Relaxed surfaces of IrCo5 (P-3m1)

Miller indices refer to the conventional cell with roughly a = 2.6 Å, c = 24.4 Å. A slab's termination, or an adsorbate's site, needn't be the most stable one. Unless it was free, the lattice is the bulk crystal's, which may come from another functional.

A (0001) slab (20 Co and 4 Ir atoms), relaxed in r2SCAN:
24
Lattice="2.5697 0 0 -1.2849 2.2255 0 0 0 60.9636" pbc="T T F"
Ir 0 1.484 7.164
Co 0 0 9.27
Co 0 1.484 11.252
Co 1.285 0.742 13.247
Co 0 0 15.242
Co 0 1.484 17.237
Co 1.285 0.742 19.231
Co 0 0 21.226
Co 0 1.484 23.219
Co 1.285 0.742 25.218
Co 0 0 27.175
Ir 1.285 0.742 29.307
Ir 0 1.484 31.657
Co 0 0 33.789
Co 0 1.484 35.746
Co 1.285 0.742 37.745
Co 0 0 39.738
Co 0 1.484 41.733
Co 1.285 0.742 43.727
Co 0 0 45.721
Co 0 1.484 47.717
Co 1.285 0.742 49.712
Co 0 0 51.694
Ir 1.285 0.742 53.799

A (0001) slab with H added as an adsorbate (80 Co, 1 H and 16 Ir atoms, net moment 0.9 μB), relaxed in r2SCAN with the first 88 atoms held:
97
Lattice="5.1395 0 0 -2.5697 4.4509 0 0 0 60.9636" pbc="T T F"
Ir 0 1.484 5.914
Ir 2.57 1.484 5.914
Ir -1.285 3.709 5.914
Ir 1.285 3.709 5.914
Co 0 0 8.02
Co 2.57 0 8.02
Co -1.285 2.225 8.02
Co 1.285 2.225 8.02
Co 0 1.484 10.002
Co 2.57 1.484 10.002
Co -1.285 3.709 10.002
Co 1.285 3.709 10.002
Co 1.285 0.742 11.997
Co 3.855 0.742 11.997
Co 0 2.967 11.997
Co 2.57 2.967 11.997
Co 0 0 13.992
Co 2.57 0 13.992
Co -1.285 2.225 13.992
Co 1.285 2.225 13.992
Co 0 1.484 15.987
Co 2.57 1.484 15.987
Co -1.285 3.709 15.987
Co 1.285 3.709 15.987
Co 1.285 0.742 17.981
Co 3.855 0.742 17.981
Co 0 2.967 17.981
Co 2.57 2.967 17.981
Co 0 0 19.976
Co 2.57 0 19.976
Co -1.285 2.225 19.976
Co 1.285 2.225 19.976
Co 0 1.484 21.969
Co 2.57 1.484 21.969
Co -1.285 3.709 21.969
Co 1.285 3.709 21.969
Co 1.285 0.742 23.968
Co 3.855 0.742 23.968
Co 0 2.967 23.968
Co 2.57 2.967 23.968
Co 0 0 25.925
Co 2.57 0 25.925
Co -1.285 2.225 25.925
Co 1.285 2.225 25.925
Ir 1.285 0.742 28.057
Ir 3.855 0.742 28.057
Ir 0 2.967 28.057
Ir 2.57 2.967 28.057
Ir 0 1.484 30.407
Ir 2.57 1.484 30.407
Ir -1.285 3.709 30.407
Ir 1.285 3.709 30.407
Co 0 0 32.539
Co 2.57 0 32.539
Co -1.285 2.225 32.539
Co 1.285 2.225 32.539
Co 0 1.484 34.496
Co 2.57 1.484 34.496
Co -1.285 3.709 34.496
Co 1.285 3.709 34.496
Co 1.285 0.742 36.495
Co 3.855 0.742 36.495
Co 0 2.967 36.495
Co 2.57 2.967 36.495
Co 0 0 38.488
Co 2.57 0 38.488
Co -1.285 2.225 38.488
Co 1.285 2.225 38.488
Co 0 1.484 40.483
Co 2.57 1.484 40.483
Co -1.285 3.709 40.483
Co 1.285 3.709 40.483
Co 1.285 0.742 42.477
Co 3.855 0.742 42.477
Co 0 2.967 42.477
Co 2.57 2.967 42.477
Co 0 0 44.471
Co 2.57 0 44.471
Co -1.285 2.225 44.471
Co 1.285 2.225 44.471
Co 0 1.484 46.467
Co 2.57 1.484 46.467
Co -1.285 3.709 46.467
Co 1.285 3.709 46.467
Co 1.285 0.742 48.462
Co 3.855 0.742 48.462
Co 0 2.967 48.462
Co 2.57 2.967 48.462
Co 0.017 0.01 50.435
Co 2.552 0.01 50.435
Co -1.285 2.225 50.438
Co 1.285 2.205 50.435
Ir 3.855 0.745 52.496
Ir -0.003 2.966 52.496
Ir 2.573 2.966 52.496
Ir 1.285 0.742 52.933
H 1.285 0.742 54.507

A (0001) slab with H added as an adsorbate (80 Co, 1 H and 16 Ir atoms, net moment 0.1 μB), relaxed in r2SCAN with the first 88 atoms held:
97
Lattice="5.1395 0 0 -2.5697 4.4509 0 0 0 60.9636" pbc="T T F"
Ir 0 1.484 5.914
Ir 2.57 1.484 5.914
Ir -1.285 3.709 5.914
Ir 1.285 3.709 5.914
Co 0 0 8.02
Co 2.57 0 8.02
Co -1.285 2.225 8.02
Co 1.285 2.225 8.02
Co 0 1.484 10.002
Co 2.57 1.484 10.002
Co -1.285 3.709 10.002
Co 1.285 3.709 10.002
Co 1.285 0.742 11.997
Co 3.855 0.742 11.997
Co 0 2.967 11.997
Co 2.57 2.967 11.997
Co 0 0 13.992
Co 2.57 0 13.992
Co -1.285 2.225 13.992
Co 1.285 2.225 13.992
Co 0 1.484 15.987
Co 2.57 1.484 15.987
Co -1.285 3.709 15.987
Co 1.285 3.709 15.987
Co 1.285 0.742 17.981
Co 3.855 0.742 17.981
Co 0 2.967 17.981
Co 2.57 2.967 17.981
Co 0 0 19.976
Co 2.57 0 19.976
Co -1.285 2.225 19.976
Co 1.285 2.225 19.976
Co 0 1.484 21.969
Co 2.57 1.484 21.969
Co -1.285 3.709 21.969
Co 1.285 3.709 21.969
Co 1.285 0.742 23.968
Co 3.855 0.742 23.968
Co 0 2.967 23.968
Co 2.57 2.967 23.968
Co 0 0 25.925
Co 2.57 0 25.925
Co -1.285 2.225 25.925
Co 1.285 2.225 25.925
Ir 1.285 0.742 28.057
Ir 3.855 0.742 28.057
Ir 0 2.967 28.057
Ir 2.57 2.967 28.057
Ir 0 1.484 30.407
Ir 2.57 1.484 30.407
Ir -1.285 3.709 30.407
Ir 1.285 3.709 30.407
Co 0 0 32.539
Co 2.57 0 32.539
Co -1.285 2.225 32.539
Co 1.285 2.225 32.539
Co 0 1.484 34.496
Co 2.57 1.484 34.496
Co -1.285 3.709 34.496
Co 1.285 3.709 34.496
Co 1.285 0.742 36.495
Co 3.855 0.742 36.495
Co 0 2.967 36.495
Co 2.57 2.967 36.495
Co 0 0 38.488
Co 2.57 0 38.488
Co -1.285 2.225 38.488
Co 1.285 2.225 38.488
Co 0 1.484 40.483
Co 2.57 1.484 40.483
Co -1.285 3.709 40.483
Co 1.285 3.709 40.483
Co 1.285 0.742 42.477
Co 3.855 0.742 42.477
Co 0 2.967 42.477
Co 2.57 2.967 42.477
Co 0 0 44.471
Co 2.57 0 44.471
Co -1.285 2.225 44.471
Co 1.285 2.225 44.471
Co 0 1.484 46.467
Co 2.57 1.484 46.467
Co -1.285 3.709 46.467
Co 1.285 3.709 46.467
Co 1.285 0.742 48.462
Co 3.855 0.742 48.462
Co 0 2.967 48.462
Co 2.57 2.967 48.462
Co 2.57 0.014 50.429
Co 1.297 2.218 50.429
Co 3.842 2.218 50.429
Co 0 0 50.481
Ir 0 2.967 52.416
Ir 1.311 0.757 52.622
Ir 3.828 0.757 52.622
Ir 2.57 2.937 52.622
H 0 0 53.679

A (0001) slab (80 Co and 16 Ir atoms, net moment 0.5 μB), relaxed in r2SCAN with the first 88 atoms held:
96
Lattice="5.1395 0 0 -2.5697 4.4509 0 0 0 60.9636" pbc="T T F"
Ir 0 1.484 5.914
Ir 2.57 1.484 5.914
Ir -1.285 3.709 5.914
Ir 1.285 3.709 5.914
Co 0 0 8.02
Co 2.57 0 8.02
Co -1.285 2.225 8.02
Co 1.285 2.225 8.02
Co 0 1.484 10.002
Co 2.57 1.484 10.002
Co -1.285 3.709 10.002
Co 1.285 3.709 10.002
Co 1.285 0.742 11.997
Co 3.855 0.742 11.997
Co 0 2.967 11.997
Co 2.57 2.967 11.997
Co 0 0 13.992
Co 2.57 0 13.992
Co -1.285 2.225 13.992
Co 1.285 2.225 13.992
Co 0 1.484 15.987
Co 2.57 1.484 15.987
Co -1.285 3.709 15.987
Co 1.285 3.709 15.987
Co 1.285 0.742 17.981
Co 3.855 0.742 17.981
Co 0 2.967 17.981
Co 2.57 2.967 17.981
Co 0 0 19.976
Co 2.57 0 19.976
Co -1.285 2.225 19.976
Co 1.285 2.225 19.976
Co 0 1.484 21.969
Co 2.57 1.484 21.969
Co -1.285 3.709 21.969
Co 1.285 3.709 21.969
Co 1.285 0.742 23.968
Co 3.855 0.742 23.968
Co 0 2.967 23.968
Co 2.57 2.967 23.968
Co 0 0 25.925
Co 2.57 0 25.925
Co -1.285 2.225 25.925
Co 1.285 2.225 25.925
Ir 1.285 0.742 28.057
Ir 3.855 0.742 28.057
Ir 0 2.967 28.057
Ir 2.57 2.967 28.057
Ir 0 1.484 30.407
Ir 2.57 1.484 30.407
Ir -1.285 3.709 30.407
Ir 1.285 3.709 30.407
Co 0 0 32.539
Co 2.57 0 32.539
Co -1.285 2.225 32.539
Co 1.285 2.225 32.539
Co 0 1.484 34.496
Co 2.57 1.484 34.496
Co -1.285 3.709 34.496
Co 1.285 3.709 34.496
Co 1.285 0.742 36.495
Co 3.855 0.742 36.495
Co 0 2.967 36.495
Co 2.57 2.967 36.495
Co 0 0 38.488
Co 2.57 0 38.488
Co -1.285 2.225 38.488
Co 1.285 2.225 38.488
Co 0 1.484 40.483
Co 2.57 1.484 40.483
Co -1.285 3.709 40.483
Co 1.285 3.709 40.483
Co 1.285 0.742 42.477
Co 3.855 0.742 42.477
Co 0 2.967 42.477
Co 2.57 2.967 42.477
Co 0 0 44.471
Co 2.57 0 44.471
Co -1.285 2.225 44.471
Co 1.285 2.225 44.471
Co 0 1.484 46.467
Co 2.57 1.484 46.467
Co -1.285 3.709 46.467
Co 1.285 3.709 46.467
Co 1.285 0.742 48.462
Co 3.855 0.742 48.462
Co 0 2.967 48.462
Co 2.57 2.967 48.462
Co 0.01 0.006 50.45
Co 2.56 0.006 50.45
Co -1.285 2.225 50.431
Co 1.285 2.214 50.45
Ir 3.855 0.742 52.502
Ir 0 2.967 52.502
Ir 2.57 2.967 52.502
Ir 1.285 0.742 52.77

A (0001) slab with S added as an adsorbate (80 Co, 16 Ir and 1 S atoms, net moment 1.3 μB), relaxed in r2SCAN with the first 88 atoms held:
97
Lattice="5.1395 0 0 -2.5697 4.4509 0 0 0 60.9636" pbc="T T F"
Ir 0 1.484 5.914
Ir 2.57 1.484 5.914
Ir -1.285 3.709 5.914
Ir 1.285 3.709 5.914
Co 0 0 8.02
Co 2.57 0 8.02
Co -1.285 2.225 8.02
Co 1.285 2.225 8.02
Co 0 1.484 10.002
Co 2.57 1.484 10.002
Co -1.285 3.709 10.002
Co 1.285 3.709 10.002
Co 1.285 0.742 11.997
Co 3.855 0.742 11.997
Co 0 2.967 11.997
Co 2.57 2.967 11.997
Co 0 0 13.992
Co 2.57 0 13.992
Co -1.285 2.225 13.992
Co 1.285 2.225 13.992
Co 0 1.484 15.987
Co 2.57 1.484 15.987
Co -1.285 3.709 15.987
Co 1.285 3.709 15.987
Co 1.285 0.742 17.981
Co 3.855 0.742 17.981
Co 0 2.967 17.981
Co 2.57 2.967 17.981
Co 0 0 19.976
Co 2.57 0 19.976
Co -1.285 2.225 19.976
Co 1.285 2.225 19.976
Co 0 1.484 21.969
Co 2.57 1.484 21.969
Co -1.285 3.709 21.969
Co 1.285 3.709 21.969
Co 1.285 0.742 23.968
Co 3.855 0.742 23.968
Co 0 2.967 23.968
Co 2.57 2.967 23.968
Co 0 0 25.925
Co 2.57 0 25.925
Co -1.285 2.225 25.925
Co 1.285 2.225 25.925
Ir 1.285 0.742 28.057
Ir 3.855 0.742 28.057
Ir 0 2.967 28.057
Ir 2.57 2.967 28.057
Ir 0 1.484 30.407
Ir 2.57 1.484 30.407
Ir -1.285 3.709 30.407
Ir 1.285 3.709 30.407
Co 0 0 32.539
Co 2.57 0 32.539
Co -1.285 2.225 32.539
Co 1.285 2.225 32.539
Co 0 1.484 34.496
Co 2.57 1.484 34.496
Co -1.285 3.709 34.496
Co 1.285 3.709 34.496
Co 1.285 0.742 36.495
Co 3.855 0.742 36.495
Co 0 2.967 36.495
Co 2.57 2.967 36.495
Co 0 0 38.488
Co 2.57 0 38.488
Co -1.285 2.225 38.488
Co 1.285 2.225 38.488
Co 0 1.484 40.483
Co 2.57 1.484 40.483
Co -1.285 3.709 40.483
Co 1.285 3.709 40.483
Co 1.285 0.742 42.477
Co 3.855 0.742 42.477
Co 0 2.967 42.477
Co 2.57 2.967 42.477
Co 0 0 44.471
Co 2.57 0 44.471
Co -1.285 2.225 44.471
Co 1.285 2.225 44.471
Co 0 1.484 46.467
Co 2.57 1.484 46.467
Co -1.285 3.709 46.467
Co 1.285 3.709 46.467
Co 1.285 0.742 48.462
Co 3.855 0.742 48.462
Co 0 2.967 48.462
Co 2.57 2.967 48.462
Co 2.569 0.038 50.411
Co 1.314 2.207 50.412
Co 3.822 2.206 50.412
Co 5.137 0.001 50.472
Ir -0.001 2.971 52.357
Ir 1.322 0.767 52.659
Ir 3.813 0.768 52.669
Ir 2.567 2.925 52.656
S -2.568 4.449 54.349

A (0001) slab with S added as an adsorbate (80 Co, 16 Ir and 1 S atoms, net moment 1.1 μB), relaxed in r2SCAN with the first 88 atoms held:
97
Lattice="5.1395 0 0 -2.5697 4.4509 0 0 0 60.9636" pbc="T T F"
Ir 0 1.484 5.914
Ir 2.57 1.484 5.914
Ir -1.285 3.709 5.914
Ir 1.285 3.709 5.914
Co 0 0 8.02
Co 2.57 0 8.02
Co -1.285 2.225 8.02
Co 1.285 2.225 8.02
Co 0 1.484 10.002
Co 2.57 1.484 10.002
Co -1.285 3.709 10.002
Co 1.285 3.709 10.002
Co 1.285 0.742 11.997
Co 3.855 0.742 11.997
Co 0 2.967 11.997
Co 2.57 2.967 11.997
Co 0 0 13.992
Co 2.57 0 13.992
Co -1.285 2.225 13.992
Co 1.285 2.225 13.992
Co 0 1.484 15.987
Co 2.57 1.484 15.987
Co -1.285 3.709 15.987
Co 1.285 3.709 15.987
Co 1.285 0.742 17.981
Co 3.855 0.742 17.981
Co 0 2.967 17.981
Co 2.57 2.967 17.981
Co 0 0 19.976
Co 2.57 0 19.976
Co -1.285 2.225 19.976
Co 1.285 2.225 19.976
Co 0 1.484 21.969
Co 2.57 1.484 21.969
Co -1.285 3.709 21.969
Co 1.285 3.709 21.969
Co 1.285 0.742 23.968
Co 3.855 0.742 23.968
Co 0 2.967 23.968
Co 2.57 2.967 23.968
Co 0 0 25.925
Co 2.57 0 25.925
Co -1.285 2.225 25.925
Co 1.285 2.225 25.925
Ir 1.285 0.742 28.057
Ir 3.855 0.742 28.057
Ir 0 2.967 28.057
Ir 2.57 2.967 28.057
Ir 0 1.484 30.407
Ir 2.57 1.484 30.407
Ir -1.285 3.709 30.407
Ir 1.285 3.709 30.407
Co 0 0 32.539
Co 2.57 0 32.539
Co -1.285 2.225 32.539
Co 1.285 2.225 32.539
Co 0 1.484 34.496
Co 2.57 1.484 34.496
Co -1.285 3.709 34.496
Co 1.285 3.709 34.496
Co 1.285 0.742 36.495
Co 3.855 0.742 36.495
Co 0 2.967 36.495
Co 2.57 2.967 36.495
Co 0 0 38.488
Co 2.57 0 38.488
Co -1.285 2.225 38.488
Co 1.285 2.225 38.488
Co 0 1.484 40.483
Co 2.57 1.484 40.483
Co -1.285 3.709 40.483
Co 1.285 3.709 40.483
Co 1.285 0.742 42.477
Co 3.855 0.742 42.477
Co 0 2.967 42.477
Co 2.57 2.967 42.477
Co 0 0 44.471
Co 2.57 0 44.471
Co -1.285 2.225 44.471
Co 1.285 2.225 44.471
Co 0 1.484 46.467
Co 2.57 1.484 46.467
Co -1.285 3.709 46.467
Co 1.285 3.709 46.467
Co 1.285 0.742 48.462
Co 3.855 0.742 48.462
Co 0 2.967 48.462
Co 2.57 2.967 48.462
Co 2.606 0.001 50.437
Co -1.28 2.228 50.397
Co 1.304 2.256 50.437
Co 2.544 4.436 50.452
Ir 1.283 0.741 52.408
Ir -0.035 2.947 52.524
Ir 3.843 0.776 52.703
Ir 2.593 2.94 52.703
S 1.204 3.662 54.353
